Relaxed structures from a DFT study of interstitial H near the interface of HfO2/SiO2 on Si(110)

They can include metastable forms and reference structures, such as a clean host or a free molecule. Learned potentials proposed many of the starting structures, and made any amorphous part.

A periodic cell (H5Hf34O130Si122, charge -1), relaxed in r2SCAN:
291
Lattice="10.8885 0 0 0 11.549 0 -0.6497 0.8591 35.8661" pbc="T T T"
Si 2.359 5.84 0.209
Si 7.986 6.016 0.274
Si 1.133 7.898 0.341
Si 6.677 7.992 0.277
Si 2.48 9.857 0.311
Si 6.725 3.979 0.368
Si 7.869 10.057 0.363
Si 6.459 0.399 0.529
Si 2.574 2.138 0.474
Si 1.204 0.239 0.608
Si 8.067 2.068 0.553
Si 1.072 3.926 0.567
Si 3.893 5.969 2.109
Si 5.272 7.917 2.203
Si 5.329 4.082 2.301
Si 9.298 5.984 2.281
Si 10.68 7.919 2.303
Si 3.85 9.806 2.261
Si 9.291 9.862 2.294
Si 5.147 0.214 2.414
Si 3.908 2.193 2.39
Si 10.722 0.186 2.483
Si 9.393 2.112 2.456
Si 10.659 4.06 2.47
Si 2.558 5.997 4.138
Si 7.978 6.003 4.226
Si 1.153 7.901 4.226
Si 6.586 7.9 4.179
Si 2.534 9.803 4.231
Si 7.96 9.817 4.235
Si 1.215 0.197 4.327
Si 6.603 0.193 4.261
Si 7.945 2.128 4.292
Si 2.514 2.169 4.28
Si 1.175 4.099 4.326
Si 6.627 4.084 4.256
Si 3.881 5.991 6.117
Si 5.25 7.901 6.115
Si 5.247 0.209 6.172
Si 10.693 0.204 6.184
Si 3.902 2.147 6.173
Si 9.336 2.139 6.203
Si 5.252 4.075 6.16
Si 10.694 4.078 6.24
Si 9.33 5.999 6.157
Si 10.711 7.905 6.17
Si 3.903 9.822 6.156
Si 9.329 9.822 6.167
Si 6.581 7.901 8.045
Si 1.199 0.205 8.053
Si 6.601 0.216 8.093
Si 2.547 2.142 8.094
Si 7.971 2.142 8.129
Si 6.608 4.064 8.083
Si 2.55 5.977 8.09
Si 7.961 5.996 8.063
Si 1.199 7.915 8.083
Si 2.557 9.834 8.096
Si 7.946 9.821 8.087
Si 1.182 4.061 8.16
Si 9.386 6.008 9.928
Si 10.668 11.741 9.888
Si 9.376 2.136 10.035
Si 3.869 2.151 10.043
Si 5.286 4.041 10.029
Si -0.168 7.932 9.988
Si 5.223 7.898 9.968
Si 9.321 9.83 10.001
Si 5.246 11.766 10.015
Si 10.7 4.085 10.089
Si 3.892 5.944 10.052
Si 3.886 9.84 10.061
Si 6.832 4.035 11.831
Si 8.071 6.009 11.828
Si 6.683 7.888 11.788
Si 1.094 11.746 11.768
Si 2.339 2.182 11.866
Si 1.221 7.879 11.888
Si 6.645 11.784 11.899
Si 8.088 2.072 12.005
Si 2.523 5.953 12.007
Si 8.011 9.837 11.972
Si 2.493 9.857 11.997
Si 1.002 4.085 12.144
Si 5.343 4.108 13.547
Si 5.117 0.45 13.648
Si 3.798 2.354 13.616
Si 5.364 8.017 13.681
Si -0.146 11.738 13.725
Si 4.046 6.02 13.821
Si 9.267 6.016 13.835
Si -0.083 7.8 13.801
Si 4.074 9.929 13.772
Si 9.485 9.705 13.865
Si 9.202 1.919 14.134
Si 10.431 4.009 14.174
O 1.234 0.355 14.674
H 5.797 0.718 14.918
H 8.272 6.235 14.922
O 6.369 8.348 14.933
O 3.249 2.8 15.141
O 5.602 3.96 15.215
O 0.85 7.827 15.189
O 3.482 5.491 15.311
O 8.765 9.331 15.309
O 8.202 1.498 15.399
O 3.852 9.688 15.398
O 0.273 4.241 15.661
Si 4.077 4.043 15.866
Si 7.273 9.224 15.941
O 6.848 10.786 16.102
Si 1.257 11.573 16.247
O 0.433 10.186 16.367
Si 7.596 0.59 16.632
Si 0.911 8.653 16.572
Si 3.437 9.925 16.924
O 2.706 11.376 16.925
O 0.509 1.181 17.022
Si -0.103 4.529 17.202
O 2.393 8.707 17.224
O 9.434 5.422 17.336
O 7.168 8.462 17.337
O 4.026 3.928 17.449
O 6.492 1.395 17.523
O 8.79 11.69 17.629
O -0.098 8.065 17.656
O 10.434 3.201 18.048
O 1.095 5.291 17.982
O 4.525 9.94 18.118
Si 0.48 1.952 18.422
O 7.064 5.893 18.6
Si 8.652 5.773 18.69
O 1.939 2.331 19.026
Si 6.495 1.805 19.106
O 8.985 7.345 19.169
Hf 6.852 7.941 19.191
Si 10.473 8.036 19.222
O 7.294 3.176 19.284
Hf 3.647 3.73 19.376
Hf 9.1 11.167 19.5
Si 1.281 5.6 19.59
O -0.107 1.03 19.651
O 4.991 2.064 19.747
O 4.777 7.913 19.665
Si 4.23 9.487 19.675
O 2.863 5.617 19.841
O 7.698 9.666 19.799
O 0.626 7.049 19.949
O 7.247 0.629 19.978
O 10.366 9.468 19.966
O 9.01 4.991 20.06
O 2.738 9.808 20.145
O 0.598 4.436 20.465
O 5.033 4.788 20.493
Hf 7.016 4.554 20.687
O 5.242 10.118 20.764
O 6.728 6.704 20.978
Hf 1.625 1.465 21.097
O 3.002 2.971 21.158
Hf 4.507 6.642 21.429
O 9.029 11.309 21.532
Hf 6.93 10.734 21.626
O 3.2 12.035 21.774
Hf 10.139 4.744 21.926
Hf 4.614 2.115 21.99
O 6.414 3.067 21.996
O 3.104 7.974 22.038
O 0.727 11.188 22.007
O 9.63 7.347 22.085
Hf 10.021 9.403 22.212
Hf 2.519 10.004 22.172
O 7.875 9.108 22.389
O 8.099 5.014 22.518
O 9.515 2.903 22.625
O 5.709 12.037 22.603
O 3.447 5.59 22.829
Hf 7.777 7.104 22.799
O 1.062 2.133 22.867
O 0.607 5.524 23.023
O 0.963 8.791 22.983
O 5.646 7.413 23.052
Hf 10.146 0.887 23.241
Hf 1.809 6.997 23.508
O 3.767 2.886 23.718
Hf 7.625 3.008 23.686
O 3.851 10.069 23.738
O 9.671 10.46 23.847
O 8.277 1.066 23.939
O 6.062 4.757 24.352
O 6.436 10.069 24.361
Hf 4.088 4.8 24.532
Hf 4.936 8.526 24.564
Hf 5.19 11.714 24.577
O 6.048 2.042 24.698
O 8.396 6.884 24.748
Hf 1.985 2.238 24.768
O 3.359 7.198 24.852
O 0.261 1.03 25.001
O 3.338 0.746 25.325
O 2.101 4.233 25.258
O 0.662 6.828 25.406
Hf 8.301 10.589 25.453
O 8.085 3.581 25.57
O 5.889 7.074 25.938
Hf 7.226 5.49 25.972
O 10.031 9.459 26.073
Hf 9.819 7.543 26.165
O 6.153 11.717 26.383
O 4.662 9.314 26.524
O 3.927 5.399 26.58
O 8.872 12.099 26.552
Hf 6.691 2.282 26.67
Hf 1.78 5.623 26.792
O 1.615 2.018 26.871
O 7.565 9.427 26.903
Hf -0.079 11.99 27.055
O 4.564 2.402 27.152
O 6.296 4.269 27.267
O 8.629 6.179 27.307
Hf 3.244 0.767 27.43
Hf 4.488 7.338 27.392
O 1.761 10.807 27.392
O 0.192 4.643 27.608
O 2.475 7.523 27.608
Hf 5.995 10.125 27.837
O -0.134 7.436 28.007
Hf 4.53 4.074 28.342
Hf 1.126 9.021 28.281
O 2.557 4.406 28.368
O -0.363 1.699 28.498
O -0.491 10.431 28.537
O 6.867 1.895 28.575
O 4.597 11.473 28.641
Hf 1.085 2.997 28.736
Hf 9.787 5.65 28.95
O 4.93 6.027 28.923
O 5.466 8.473 28.857
O 2.643 1.675 29.268
O 7.949 11.299 29.424
O 8.325 4.524 29.691
Si 9.396 10.618 29.797
Si 7.236 1.154 29.937
O 0.264 4.321 30.148
O 1.587 8.847 30.122
O 4.732 3.328 30.235
O 8.967 9.172 30.285
H 3.227 10.684 30.418
Hf 4.011 0.763 30.566
O 9.74 6.752 30.604
Hf 5.356 7.152 30.562
O 8.291 2.094 30.717
O 5.979 0.748 30.855
O 10.208 11.448 30.909
Si 8.172 3.679 31.059
O 7.203 7.411 31.106
Si 8.742 7.864 31.185
O 3.971 8.312 31.261
Si 2.399 8.491 31.491
O 0.406 2.257 31.632
Si 5.182 4.03 31.645
Si 0.065 3.856 31.705
O 4.806 5.582 31.66
O 6.79 3.918 31.848
O 1.79 7.064 31.993
Si -0.289 0.858 32.13
O 9.398 4.046 32.09
O 3.309 12.032 32.412
O 1.09 4.63 32.692
O 9.036 8.329 32.715
O 2.147 9.551 32.675
O 4.432 3.172 32.818
O 9.255 1.145 32.978
O 0.779 11.682 33.084
Si 1.273 6.17 33.208
Si 2.28 11.078 33.187
O -0.202 6.585 33.714
Si 9.567 7.674 34.069
Si 4.329 3.083 34.422
Si 8.953 1.177 34.544
O 2.248 6.369 34.52
O 2.669 10.953 34.778
O 2.785 3.069 34.93
O 8.374 6.919 34.866
O 5.018 1.722 35.008
O 8.132 2.515 34.973
O 5.062 4.43 34.995
H 5.116 8.828 34.959
O 10.234 8.826 35.001
O 8.176 11.352 34.95
O -0.51 1.282 35.26
H -0.532 4.613 35.302

A periodic cell (H5Hf34O130Si122, charge -1), relaxed in r2SCAN:
291
Lattice="10.8885 0 0 0 11.549 0 -0.6497 0.8591 35.8661" pbc="T T T"
Si 2.38 5.828 0.193
Si 8.006 6 0.28
Si 1.154 7.885 0.341
Si 6.7 7.977 0.267
Si 2.513 9.836 0.307
Si 7.897 10.043 0.327
Si 6.753 3.961 0.378
Si 6.491 0.382 0.531
Si 8.103 2.047 0.526
Si 2.576 2.12 0.487
Si 1.223 0.21 0.605
Si 1.089 3.918 0.56
Si 3.917 5.953 2.098
Si 5.296 7.902 2.197
Si 5.351 4.064 2.305
Si 9.318 5.971 2.285
Si 10.701 7.905 2.302
Si 3.874 9.789 2.261
Si 9.313 9.849 2.273
Si 5.175 0.196 2.415
Si 9.419 2.094 2.44
Si 3.929 2.173 2.391
Si 10.746 0.167 2.482
Si 10.678 4.048 2.466
Si 2.581 5.981 4.129
Si 7.997 5.988 4.227
Si 1.176 7.886 4.224
Si 6.606 7.885 4.176
Si 2.557 9.788 4.23
Si 7.982 9.801 4.22
Si 1.236 0.18 4.328
Si 6.627 0.177 4.261
Si 7.97 2.112 4.279
Si 2.535 2.151 4.28
Si 1.197 4.083 4.32
Si 6.648 4.066 4.258
Si 3.901 5.976 6.111
Si 5.27 7.886 6.112
Si 5.268 0.193 6.169
Si 10.712 0.188 6.182
Si 3.922 2.131 6.173
Si 9.357 2.124 6.196
Si 5.272 4.059 6.16
Si 10.714 4.062 6.235
Si 9.35 5.983 6.155
Si 10.732 7.889 6.168
Si 3.923 9.807 6.155
Si 9.348 9.805 6.156
Si 6.599 7.886 8.044
Si 6.621 0.2 8.089
Si 2.565 2.126 8.092
Si 7.99 2.127 8.123
Si 6.627 4.049 8.083
Si 2.569 5.961 8.085
Si 7.979 5.981 8.061
Si 1.217 7.9 8.082
Si 2.575 9.819 8.093
Si 7.965 9.805 8.079
Si 1.216 11.738 8.051
Si 1.2 4.046 8.156
Si 9.403 5.994 9.926
Si 10.685 11.725 9.886
Si 3.885 2.134 10.041
Si 9.394 2.121 10.03
Si 5.302 4.025 10.028
Si 3.908 5.929 10.049
Si -0.15 7.917 9.988
Si 5.239 7.883 9.968
Si 9.337 9.814 9.995
Si 5.263 11.75 10.009
Si -0.172 4.071 10.085
Si 3.902 9.825 10.058
Si 6.849 4.018 11.828
Si 8.083 5.995 11.822
Si 6.695 7.874 11.793
Si 1.109 11.729 11.768
Si 2.352 2.167 11.862
Si 1.234 7.867 11.892
Si 6.662 11.769 11.891
Si 8.107 2.055 12.002
Si 2.536 5.94 12.002
Si 2.511 9.844 11.994
Si 8.026 9.82 11.965
Si 1.017 4.071 12.142
Si 5.358 4.096 13.542
Si 5.137 0.441 13.638
Si 3.813 2.342 13.608
Si 5.375 8.004 13.689
Si -0.133 11.709 13.723
Si 4.058 6.007 13.815
Si 9.276 5.998 13.829
Si -0.074 7.782 13.806
Si 4.09 9.921 13.769
Si 9.489 9.684 13.865
Si 9.221 1.896 14.133
Si 10.439 3.991 14.169
O 1.245 11.847 14.678
H 5.823 0.721 14.901
H 8.281 6.216 14.916
O 6.365 8.327 14.958
O 3.262 2.784 15.134
O 5.614 3.947 15.21
O 0.854 7.804 15.198
O 3.491 5.476 15.303
O 8.76 9.322 15.307
O 8.226 1.477 15.404
O 3.857 9.694 15.394
O 0.263 4.23 15.663
Si 4.087 4.029 15.858
Si 7.272 9.219 15.949
O 6.841 10.782 16.1
Si 1.254 11.535 16.256
O 0.43 10.15 16.399
Si 7.607 0.576 16.634
Si 0.925 8.619 16.587
Si 3.447 9.91 16.923
O 2.699 11.352 16.943
O 0.499 1.158 17.004
Si -0.129 4.505 17.201
O 2.417 8.679 17.215
O 9.402 5.389 17.342
O 4.035 3.916 17.441
O 7.179 8.479 17.36
O 6.52 1.404 17.527
O 8.789 11.643 17.631
O -0.06 8.01 17.682
O 10.41 3.168 18.034
O 1.062 5.262 17.994
O 4.54 9.925 18.112
Si 0.473 1.93 18.404
O 7.048 5.884 18.625
Si 8.637 5.756 18.7
O 1.934 2.312 19.002
Si 6.508 1.798 19.113
O 8.981 7.327 19.164
Hf 6.846 7.93 19.203
Si 10.478 7.999 19.242
O 7.307 3.163 19.328
Hf 3.654 3.716 19.366
Hf 9.116 11.129 19.5
O -0.113 1.008 19.634
Si 1.253 5.544 19.605
O 5.002 2.055 19.748
O 4.769 7.893 19.657
Si 4.232 9.472 19.667
O 2.837 5.576 19.838
O 7.719 9.622 19.87
O 7.257 0.606 19.968
O 0.591 6.985 19.991
O 10.384 9.443 19.962
O 8.998 4.981 20.075
O 2.738 9.809 20.12
O 0.575 4.361 20.464
O 5.027 4.782 20.498
Hf 7.002 4.547 20.723
O 5.245 10.096 20.757
O 6.716 6.716 21.007
Hf 1.616 1.457 21.073
O 2.996 2.958 21.138
Hf 4.497 6.638 21.441
O 9.035 11.29 21.528
Hf 6.92 10.757 21.623
O 3.184 12.032 21.788
Hf 10.101 4.664 21.92
Hf 4.593 2.118 21.999
O 6.398 3.063 22.046
O 3.089 7.963 22
O 0.729 11.198 21.979
O 9.561 7.426 22.092
Hf 2.495 9.996 22.142
Hf 10.001 9.424 22.23
O 8.08 5.021 22.525
O 7.813 9.19 22.573
O 5.665 12.015 22.599
O 9.454 2.878 22.67
O 1.017 2.166 22.813
O 3.413 5.572 22.799
Hf 7.746 7.115 22.825
O 0.954 8.78 22.937
O 0.54 5.531 22.98
O 5.617 7.402 23.096
Hf 10.144 0.882 23.231
Hf 1.787 6.975 23.452
O 3.755 2.899 23.719
Hf 7.585 2.926 23.748
O 3.792 10.015 23.744
O 8.244 0.984 23.885
O 9.793 10.486 23.879
O 5.99 4.687 24.441
Hf 4.02 4.834 24.556
Hf 4.892 8.498 24.629
O 6.305 10.128 24.574
Hf 4.983 11.684 24.558
O 6.056 1.891 24.744
Hf 1.906 2.303 24.739
O 8.338 6.732 24.757
O 3.335 7.131 24.817
O 0.188 1.144 24.998
O 3.133 0.766 25.218
O 2.066 4.293 25.254
O 0.675 6.829 25.33
Hf 8.288 10.557 25.414
O 7.963 3.526 25.647
Hf 7.145 5.438 26.042
O 5.867 7.077 25.987
O 9.733 9.236 26.002
Hf 9.799 7.356 26.122
O 8.888 12.043 26.493
O 3.877 5.42 26.631
O 4.524 9.235 26.581
O 5.32 11.825 26.583
Hf 6.431 2.348 26.719
Hf 1.747 5.717 26.795
O 1.582 2.061 26.852
O 4.389 2.61 27.03
O 7.371 9.819 27.031
Hf -0.088 12.074 27.067
O 8.576 6.154 27.34
Hf 3.286 0.82 27.373
O 6.205 4.28 27.411
O 1.73 10.864 27.354
O 0.135 4.666 27.537
Hf 4.466 7.313 27.46
O 2.462 7.586 27.577
Hf 5.73 10.197 27.913
O -0.093 7.401 27.962
Hf 1.125 9.065 28.269
Hf 4.343 4.095 28.449
O -0.378 1.746 28.528
O 6.75 1.694 28.521
O 2.439 4.654 28.475
O -0.509 10.451 28.483
Hf 1.057 3.085 28.658
O 5.405 8.471 28.906
O 4.311 11.436 28.885
Hf 9.772 5.663 28.975
O 4.866 6.016 29.021
O 2.806 2.059 29.123
O 8.003 11.313 29.566
O 8.283 4.575 29.721
Si 9.453 10.642 29.815
Si 7.185 1.12 29.964
O 0.209 4.352 30.116
O 1.662 8.884 30.086
O 4.725 3.331 30.336
O 9.103 9.171 30.297
H 2.4 11.458 30.435
Hf 3.916 1 30.607
O 9.746 6.751 30.631
Hf 5.349 7.186 30.613
O 8.196 2.146 30.688
O -0.56 11.446 30.901
O 5.911 12.285 30.851
Si 8.145 3.714 31.079
O 7.215 7.477 31.072
Si 8.764 7.891 31.192
O 3.991 8.401 31.295
Si 2.407 8.525 31.49
O 0.454 2.296 31.585
Si 0.062 3.877 31.676
Si 5.19 4.077 31.725
O 4.799 5.624 31.741
O 6.796 3.983 31.921
O 1.805 7.094 31.976
Si -0.183 0.876 32.108
O 9.399 4.033 32.09
O 3.52 11.978 32.496
O 1.1 4.658 32.644
O 9.02 8.334 32.736
O 2.123 9.593 32.652
O 9.34 1.143 32.946
O 4.425 3.178 32.854
O 0.91 11.798 33.1
Si 1.286 6.188 33.185
Si 2.374 11.102 33.186
O -0.187 6.598 33.696
Si 9.577 7.673 34.075
Si 8.982 1.158 34.503
Si 4.331 3.074 34.458
O 2.261 6.368 34.498
O 2.719 10.913 34.788
O 8.157 2.496 34.938
O 2.784 3.059 34.943
O 8.401 6.897 34.877
O 8.18 11.34 34.895
O 5.023 1.715 35.031
O 5.066 4.423 35.02
H 5.136 8.8 34.952
O 10.247 8.822 35.009
O -0.508 1.239 35.273
H -0.51 4.601 35.292

A periodic cell (H5Hf34O130Si122, charge +1), relaxed in r2SCAN:
291
Lattice="10.8885 0 0 0 11.549 0 -0.6497 0.8591 35.8661" pbc="T T T"
Si 2.389 5.849 0.141
Si 8.03 5.946 0.237
Si 2.536 9.861 0.224
Si 6.727 3.938 0.339
Si 1.17 7.908 0.297
Si 7.908 10.09 0.345
Si 2.578 2.137 0.45
Si 1.225 0.23 0.539
Si 6.464 0.404 0.516
Si 8.1 2.049 0.498
Si 1.091 3.94 0.512
Si 6.92 7.977 0.57
Si 3.903 5.945 2.068
Si 5.266 7.902 2.223
Si 3.861 9.816 2.214
Si 5.343 4.069 2.275
Si 9.329 5.994 2.29
Si 10.731 7.912 2.273
Si 9.333 9.838 2.309
Si 5.168 0.205 2.405
Si 10.764 0.175 2.436
Si 9.42 2.095 2.409
Si 3.917 2.184 2.361
Si 10.684 4.045 2.423
Si 2.58 5.987 4.113
Si 6.623 0.191 4.249
Si 6.646 4.067 4.229
Si 7.992 5.989 4.218
Si 1.179 7.893 4.216
Si 6.618 7.894 4.21
Si 2.558 9.794 4.203
Si 7.979 9.812 4.231
Si 1.232 0.185 4.305
Si 7.976 2.118 4.257
Si 2.528 2.158 4.255
Si 1.186 4.098 4.299
Si 5.272 4.064 6.139
Si 3.895 5.977 6.1
Si 5.253 7.894 6.123
Si 3.915 9.821 6.14
Si 5.262 0.203 6.158
Si 10.712 0.198 6.166
Si 3.913 2.143 6.157
Si 9.354 2.132 6.181
Si 10.712 4.069 6.221
Si 9.349 5.992 6.151
Si 10.729 7.897 6.156
Si 9.35 9.816 6.163
Si 1.212 0.2 8.041
Si 6.598 7.895 8.047
Si 6.614 0.213 8.081
Si 2.56 2.136 8.081
Si 7.988 2.135 8.112
Si 1.195 4.055 8.148
Si 6.623 4.056 8.068
Si 2.563 5.968 8.075
Si 7.974 5.988 8.054
Si 1.214 7.909 8.073
Si 2.568 9.829 8.081
Si 7.958 9.816 8.078
Si 9.4 6.004 9.921
Si 10.679 11.736 9.877
Si 3.879 2.146 10.033
Si 9.389 2.131 10.025
Si 5.297 4.034 10.015
Si 3.902 5.937 10.042
Si -0.154 7.926 9.98
Si 5.231 7.892 9.967
Si 3.896 9.835 10.049
Si 9.334 9.825 9.992
Si 5.255 11.761 10.001
Si -0.177 4.079 10.08
Si 6.842 4.028 11.82
Si 8.078 6.003 11.818
Si 6.691 7.883 11.79
Si 1.106 11.74 11.76
Si 2.346 2.178 11.854
Si 1.23 7.877 11.888
Si 6.656 11.779 11.882
Si 8.1 2.065 11.997
Si 2.529 5.948 11.997
Si 8.019 9.829 11.961
Si 2.507 9.854 11.987
Si 1.011 4.08 12.14
Si 5.351 4.105 13.538
Si 5.132 0.451 13.632
Si 3.807 2.35 13.605
Si 5.369 8.012 13.689
Si -0.138 11.721 13.717
Si 4.052 6.016 13.814
Si 9.269 6.007 13.827
Si -0.08 7.789 13.804
Si 4.089 9.932 13.767
Si 9.487 9.695 13.861
Si 9.215 1.905 14.134
Si 10.432 4.001 14.175
O 1.238 11.863 14.672
H 5.835 0.736 14.885
H 8.269 6.228 14.909
O 6.361 8.333 14.954
O 3.255 2.793 15.128
O 5.608 3.955 15.204
O 0.845 7.807 15.195
O 3.485 5.484 15.299
O 8.753 9.336 15.299
O 8.224 1.481 15.404
O 3.854 9.703 15.389
O 0.259 4.24 15.666
Si 4.082 4.036 15.855
Si 7.267 9.23 15.944
O 6.831 10.79 16.097
Si 1.248 11.543 16.249
O 0.425 10.156 16.384
Si 7.6 0.581 16.633
Si 0.919 8.626 16.583
Si 3.44 9.918 16.919
O 2.693 11.361 16.937
O 0.49 1.16 17.005
Si -0.125 4.512 17.207
O 2.411 8.687 17.21
O 4.029 3.922 17.441
O 9.408 5.399 17.352
O 7.178 8.491 17.357
O 6.515 1.411 17.527
O 8.778 11.643 17.635
O -0.065 8.023 17.682
O 10.411 3.176 18.04
O 1.07 5.262 18.004
O 4.53 9.934 18.113
Si 0.467 1.932 18.403
O 7.048 5.884 18.635
Si 8.639 5.759 18.709
O 1.928 2.312 19.008
Si 6.503 1.801 19.112
O 8.977 7.333 19.171
Hf 6.845 7.933 19.192
Si 10.474 8.008 19.241
O 7.303 3.164 19.338
Hf 3.641 3.719 19.361
Hf 9.111 11.136 19.5
O -0.119 1.012 19.639
Si 1.254 5.557 19.613
O 4.767 7.905 19.664
Si 4.222 9.483 19.666
O 4.994 2.057 19.752
O 2.84 5.591 19.853
O 7.707 9.623 19.886
O 7.249 0.61 19.973
O 0.589 6.997 19.995
O 10.374 9.451 19.968
O 8.996 4.985 20.087
O 2.723 9.802 20.125
O 0.58 4.376 20.48
O 5.02 4.774 20.505
Hf 6.997 4.548 20.727
O 5.222 10.117 20.764
O 6.7 6.718 21.011
Hf 1.608 1.462 21.071
O 2.988 2.96 21.144
Hf 4.481 6.635 21.415
O 9.03 11.295 21.536
Hf 6.909 10.762 21.615
O 3.174 12.03 21.787
Hf 10.096 4.66 21.926
Hf 4.587 2.105 21.98
O 3.084 7.964 22.019
O 0.719 11.201 21.989
O 6.39 3.056 22.058
O 9.544 7.442 22.085
Hf 2.484 9.997 22.139
Hf 9.991 9.431 22.23
O 8.074 5.023 22.533
O 7.794 9.207 22.601
O 5.655 12.012 22.628
O 9.442 2.87 22.68
O 1.011 2.165 22.823
O 3.395 5.573 22.796
Hf 7.733 7.123 22.812
O 0.942 8.781 22.946
O 0.515 5.548 23
O 5.602 7.398 23.1
Hf 10.134 0.878 23.226
Hf 1.778 6.98 23.454
O 3.755 2.888 23.725
Hf 7.579 2.91 23.746
O 3.782 10.021 23.756
O 8.229 0.972 23.892
O 9.79 10.488 23.893
O 5.98 4.685 24.442
Hf 4.013 4.829 24.529
Hf 4.874 8.492 24.613
O 6.285 10.126 24.623
Hf 4.968 11.678 24.573
Hf 1.902 2.295 24.735
O 6.048 1.878 24.795
O 8.335 6.74 24.755
O 3.326 7.122 24.838
O 0.182 1.147 25.008
O 3.125 0.768 25.253
O 2.075 4.276 25.267
O 0.678 6.815 25.365
Hf 8.276 10.544 25.4
O 7.961 3.521 25.645
Hf 7.151 5.448 26.007
O 5.863 7.083 25.996
O 9.726 9.234 26.012
Hf 9.792 7.352 26.123
O 8.861 12.036 26.488
O 3.889 5.412 26.645
O 4.506 9.236 26.597
O 5.266 11.806 26.635
Hf 6.454 2.343 26.736
Hf 1.745 5.677 26.795
O 1.594 2.047 26.879
Hf -0.115 12.065 27.043
O 7.372 9.822 27.065
O 4.4 2.562 27.177
O 8.575 6.144 27.334
Hf 3.251 0.793 27.399
O 6.231 4.276 27.398
O 1.734 10.837 27.369
Hf 4.457 7.337 27.452
O 0.134 4.667 27.562
O 2.443 7.546 27.604
Hf 5.729 10.202 27.909
O -0.13 7.414 27.993
Hf 1.119 9.041 28.251
Hf 4.391 4.178 28.402
O 6.804 1.649 28.526
O -0.431 1.746 28.49
O 2.452 4.56 28.471
O -0.509 10.448 28.465
Hf 1.034 3.042 28.683
O 5.352 8.5 28.939
Hf 9.771 5.672 28.967
O 4.898 6.055 29.024
O 4.292 11.432 29.013
O 2.63 1.834 29.259
O 8.251 4.626 29.732
O 8.027 11.294 29.656
Si 9.49 10.626 29.814
Si 7.301 1.161 29.969
O 0.188 4.322 30.131
O 1.731 8.978 30.07
O 4.685 3.29 30.298
O 9.174 9.154 30.302
Hf 4.099 1.135 30.574
O 8.34 2.189 30.636
Hf 5.353 7.214 30.622
O 9.759 6.73 30.656
O 6.024 0.916 30.924
O -0.484 11.446 30.866
O 7.222 7.498 31.046
Si 8.167 3.742 31.071
Si 8.779 7.881 31.185
O 3.988 8.395 31.377
Si 2.393 8.479 31.474
O 0.42 2.29 31.648
Si 0.045 3.877 31.696
Si 5.187 4.044 31.69
O 4.814 5.589 31.708
O 6.782 3.897 31.887
O 1.797 7.023 31.874
Si -0.232 0.869 32.11
O 9.386 4.071 32.119
O 3.275 11.762 32.111
O 1.098 4.64 32.662
O 8.992 8.342 32.733
O 1.984 9.48 32.672
O 4.412 3.096 32.794
O 9.265 1.082 32.914
H 5.756 9.914 33.03
Si 1.295 6.183 33.143
H 6.497 9.883 33.097
Si 2.265 11.006 33.117
O 0.835 11.753 33.117
O -0.163 6.632 33.662
Si 9.589 7.685 34.052
Si 4.331 3.057 34.411
O 2.281 6.399 34.446
Si 8.964 1.163 34.481
O 2.752 10.928 34.686
O 8.114 2.488 34.896
O 2.791 3.066 34.904
O 5.09 4.405 34.939
O 8.427 6.876 34.858
O 8.206 11.332 34.926
O 5.014 1.692 34.991
O 10.231 8.837 34.996
O -0.514 1.307 35.217
H -0.506 4.611 35.244
